Relaxed structures: P-3m1 SnS2(0001) on I4/mmm Na4OI2(001)

9 cells of SnS2(0001) on 5 of Na4OI2(001), with [1-100] along [1-10]; the film is strained by +2.5% and −1.3% in the plane and −0.2% along its normal. The learned potential PET-MAD placed the film on the substrate, for up to three pairs of terminations. DFT then relaxed up to 6 Å on each side of the interface, with the rest of the substrate held and the rest of the film rigid, and the same atoms of each slab alone.

The interface (30 I, 60 Na, 15 O, 72 S and 36 Sn atoms), relaxed in r2SCAN+rVV10:
213
Lattice="4.6013 4.6013 0 -13.8039 9.2026 0 0 0 57.6" pbc="T T F"
I -2.303 2.3 6.638
I 2.298 2.3 6.638
I -6.904 6.901 6.638
I -2.303 6.901 6.638
I -6.904 11.502 6.638
Na -4.6 4.6 6.835
Na 0.001 4.6 6.835
Na -13.803 9.201 6.835
Na -9.201 9.201 6.835
Na -4.6 9.201 6.835
O 0.004 0.003 9.07
Na -0.006 2.302 9.065
Na -6.895 4.606 9.061
O -4.597 4.604 9.07
Na -2.294 4.606 9.061
O 0.004 4.604 9.07
Na 2.307 4.606 9.061
Na -9.209 6.904 9.065
Na -4.607 6.904 9.065
Na -0.006 6.904 9.065
Na -11.497 9.208 9.061
O -9.199 9.205 9.07
Na -6.895 9.208 9.061
O -4.597 9.205 9.07
Na -9.209 11.505 9.065
Na 0 0 11.316
Na -4.601 4.601 11.316
Na 0 4.601 11.316
Na -9.203 9.203 11.316
Na -4.601 9.203 11.316
I -2.301 2.301 11.463
I 2.301 2.301 11.463
I -6.902 6.902 11.463
I -2.301 6.902 11.463
I -6.902 11.503 11.463
I 0 0 14.533
I -4.601 4.601 14.533
I 0 4.601 14.533
I -9.203 9.203 14.533
I -4.601 9.203 14.533
Na -2.301 2.301 14.68
Na 2.301 2.301 14.68
Na -6.902 6.902 14.68
Na -2.301 6.902 14.68
Na -6.902 11.503 14.68
O -2.301 2.301 16.936
Na 0 2.301 16.936
O 2.301 2.301 16.936
Na -6.902 4.601 16.936
Na -2.301 4.601 16.936
Na 2.301 4.601 16.936
Na -9.203 6.902 16.936
O -6.902 6.902 16.936
Na -4.601 6.902 16.936
O -2.301 6.902 16.936
Na 0 6.902 16.936
Na -11.503 9.203 16.936
Na -6.902 9.203 16.936
Na -9.203 11.503 16.936
O -6.902 11.503 16.936
Na -2.301 2.301 19.192
Na 2.301 2.301 19.192
Na -6.902 6.902 19.192
Na -2.301 6.902 19.192
Na -6.902 11.503 19.192
I 0 0 19.339
I -4.601 4.601 19.339
I 0 4.601 19.339
I -9.203 9.203 19.339
I -4.601 9.203 19.339
I -2.301 2.301 22.409
I 2.301 2.301 22.409
I -6.902 6.902 22.409
I -2.301 6.902 22.409
I -6.902 11.503 22.409
Na 0 0 22.556
Na -4.601 4.601 22.556
Na 0 4.601 22.556
Na -9.203 9.203 22.556
Na -4.601 9.203 22.556
O 0.009 0.009 24.806
Na 0.004 2.305 24.811
Na -6.896 4.61 24.816
O -4.593 4.61 24.806
Na -2.297 4.605 24.811
O -0.001 4.601 24.805
Na 2.304 4.606 24.816
Na -9.202 6.904 24.814
Na -4.593 6.909 24.813
Na 0.004 6.906 24.817
Na -11.497 9.211 24.813
O -9.2 9.206 24.806
Na -6.9 9.204 24.814
O -4.598 9.206 24.806
Na -9.194 11.509 24.817
Na 0.016 0.018 27.074
I -2.317 2.285 27.137
I 2.33 2.333 27.131
Na -4.584 4.617 27.074
Na -0.01 4.591 27.074
I -6.902 6.907 27.134
I -2.27 6.93 27.131
Na -9.201 9.201 27.076
Na -4.602 9.206 27.076
I -6.899 11.502 27.134
S -1.053 3.581 30.399
S 2.511 4.57 30.411
S -7.219 5.057 30.426
S -3.671 6.087 30.439
S -0.061 7.145 30.41
S -9.752 7.667 30.401
S -6.169 8.684 30.401
S -12.352 10.165 30.439
S -8.777 11.22 30.426
Sn -2.615 2.018 31.852
Sn 0.965 3.045 31.877
Sn -5.169 4.571 31.912
Sn -1.588 5.598 31.876
Sn -7.725 7.131 31.858
Sn -4.151 8.158 31.897
Sn -10.279 9.685 31.896
Sn -6.705 10.712 31.858
Sn -9.264 13.267 31.912
S -0.579 1.529 33.331
S -3.104 4.054 33.33
S 0.466 5.1 33.323
S -5.696 6.632 33.339
S -2.103 7.63 33.345
S -11.803 8.139 33.339
S -8.217 9.178 33.324
S -4.658 10.22 33.324
S -10.806 11.731 33.346
S -1.066 3.567 36.347
S 2.513 4.589 36.347
S -7.201 5.1 36.347
S -3.622 6.123 36.347
S -0.043 7.145 36.347
S -9.757 7.657 36.347
S -6.178 8.679 36.347
S -12.313 10.213 36.347
S -8.735 11.236 36.347
Sn -2.603 2.031 37.805
Sn 0.975 3.053 37.805
Sn -5.16 4.587 37.805
Sn -1.581 5.61 37.805
Sn -7.716 7.143 37.805
Sn -4.137 8.166 37.805
Sn -10.272 9.7 37.805
Sn -6.693 10.722 37.805
Sn -9.25 13.278 37.805
S -0.561 1.517 39.26
S -3.117 4.073 39.26
S 0.461 5.096 39.26
S -5.674 6.629 39.26
S -2.095 7.652 39.26
S -11.809 8.163 39.26
S -8.23 9.186 39.26
S -4.651 10.208 39.26
S -10.786 11.742 39.26
S -1.066 3.567 42.26
S 2.513 4.589 42.26
S -7.201 5.1 42.26
S -3.622 6.123 42.26
S -0.043 7.145 42.26
S -9.757 7.657 42.26
S -6.178 8.679 42.26
S -12.313 10.213 42.26
S -8.735 11.236 42.26
Sn -2.603 2.031 43.718
Sn 0.975 3.053 43.718
Sn -5.16 4.587 43.718
Sn -1.581 5.61 43.718
Sn -7.716 7.143 43.718
Sn -4.137 8.166 43.718
Sn -10.272 9.7 43.718
Sn -6.693 10.722 43.718
Sn -9.25 13.278 43.718
S -0.561 1.517 45.173
S -3.117 4.073 45.173
S 0.461 5.096 45.173
S -5.674 6.629 45.173
S -2.095 7.652 45.173
S -11.809 8.163 45.173
S -8.23 9.186 45.173
S -4.651 10.208 45.173
S -10.786 11.742 45.173
S -1.056 3.578 48.165
S 2.523 4.6 48.165
S -7.191 5.111 48.165
S -3.612 6.134 48.165
S -0.034 7.156 48.165
S -9.748 7.668 48.165
S -6.169 8.69 48.165
S -12.304 10.224 48.165
S -8.725 11.246 48.165
Sn -2.592 2.043 49.622
Sn 0.987 3.065 49.622
Sn -5.148 4.599 49.622
Sn -1.569 5.621 49.622
Sn -7.704 7.155 49.622
Sn -4.125 8.178 49.622
Sn -10.26 9.711 49.622
Sn -6.682 10.734 49.622
Sn -9.238 13.29 49.622
S -0.55 1.528 51.078
S -3.106 4.084 51.078
S 0.472 5.107 51.078
S -5.663 6.641 51.078
S -2.084 7.663 51.078
S -11.798 8.175 51.078
S -8.219 9.197 51.078
S -4.64 10.22 51.078
S -10.775 11.753 51.078

The strained slab of P-3m1 SnS2(0001) alone (72 S and 36 Sn atoms), relaxed in r2SCAN+rVV10:
108
Lattice="4.6013 4.6013 0 -13.8039 9.2026 0 0 0 34.56" pbc="T T F"
S -1.054 3.578 6.966
S 2.524 4.601 6.966
S -7.189 5.112 6.966
S -3.611 6.135 6.966
S -0.032 7.157 6.966
S -9.746 7.668 6.966
S -6.167 8.691 6.966
S -12.302 10.225 6.966
S -8.723 11.247 6.966
Sn -2.588 2.041 8.424
Sn 0.991 3.063 8.424
Sn -5.144 4.597 8.424
Sn -1.565 5.62 8.424
Sn -7.7 7.153 8.424
Sn -4.122 8.176 8.424
Sn -10.257 9.71 8.424
Sn -6.678 10.732 8.424
Sn -9.234 13.288 8.424
S -0.546 1.525 9.879
S -3.102 4.081 9.879
S 0.476 5.104 9.879
S -5.659 6.637 9.879
S -2.08 7.66 9.879
S -11.794 8.171 9.879
S -8.215 9.194 9.879
S -4.636 10.216 9.879
S -10.771 11.75 9.879
S -1.043 3.582 12.863
S 2.536 4.605 12.863
S -7.178 5.116 12.863
S -3.599 6.138 12.863
S -0.02 7.161 12.863
S -9.734 7.672 12.863
S -6.155 8.695 12.863
S -12.29 10.229 12.863
S -8.712 11.251 12.863
Sn -2.58 2.046 14.321
Sn 0.998 3.069 14.321
Sn -5.137 4.603 14.321
Sn -1.558 5.625 14.321
Sn -7.693 7.159 14.321
Sn -4.114 8.181 14.321
Sn -10.249 9.715 14.321
Sn -6.67 10.738 14.321
Sn -9.227 13.294 14.321
S -0.538 1.533 15.776
S -3.094 4.089 15.776
S 0.484 5.111 15.776
S -5.651 6.645 15.776
S -2.072 7.668 15.776
S -11.786 8.179 15.776
S -8.207 9.201 15.776
S -4.628 10.224 15.776
S -10.763 11.758 15.776
S -1.043 3.582 18.776
S 2.536 4.605 18.776
S -7.178 5.116 18.776
S -3.599 6.138 18.776
S -0.02 7.161 18.776
S -9.734 7.672 18.776
S -6.155 8.695 18.776
S -12.29 10.229 18.776
S -8.712 11.251 18.776
Sn -2.58 2.046 20.234
Sn 0.998 3.069 20.234
Sn -5.137 4.603 20.234
Sn -1.558 5.625 20.234
Sn -7.693 7.159 20.234
Sn -4.114 8.181 20.234
Sn -10.249 9.715 20.234
Sn -6.67 10.738 20.234
Sn -9.227 13.294 20.234
S -0.538 1.533 21.689
S -3.094 4.089 21.689
S 0.484 5.111 21.689
S -5.651 6.645 21.689
S -2.072 7.668 21.689
S -11.786 8.179 21.689
S -8.207 9.201 21.689
S -4.628 10.224 21.689
S -10.763 11.758 21.689
S -1.033 3.593 24.681
S 2.546 4.616 24.681
S -7.168 5.127 24.681
S -3.589 6.149 24.681
S -0.011 7.172 24.681
S -9.725 7.683 24.681
S -6.146 8.706 24.681
S -12.281 10.239 24.681
S -8.702 11.262 24.681
Sn -2.569 2.058 26.138
Sn 1.01 3.081 26.138
Sn -5.125 4.614 26.138
Sn -1.546 5.637 26.138
Sn -7.681 7.171 26.138
Sn -4.102 8.193 26.138
Sn -10.238 9.727 26.138
Sn -6.659 10.75 26.138
Sn -9.215 13.306 26.138
S -0.527 1.544 27.593
S -3.083 4.1 27.593
S 0.495 5.122 27.593
S -5.64 6.656 27.593
S -2.061 7.679 27.593
S -11.775 8.19 27.593
S -8.196 9.213 27.593
S -4.617 10.235 27.593
S -10.752 11.769 27.593
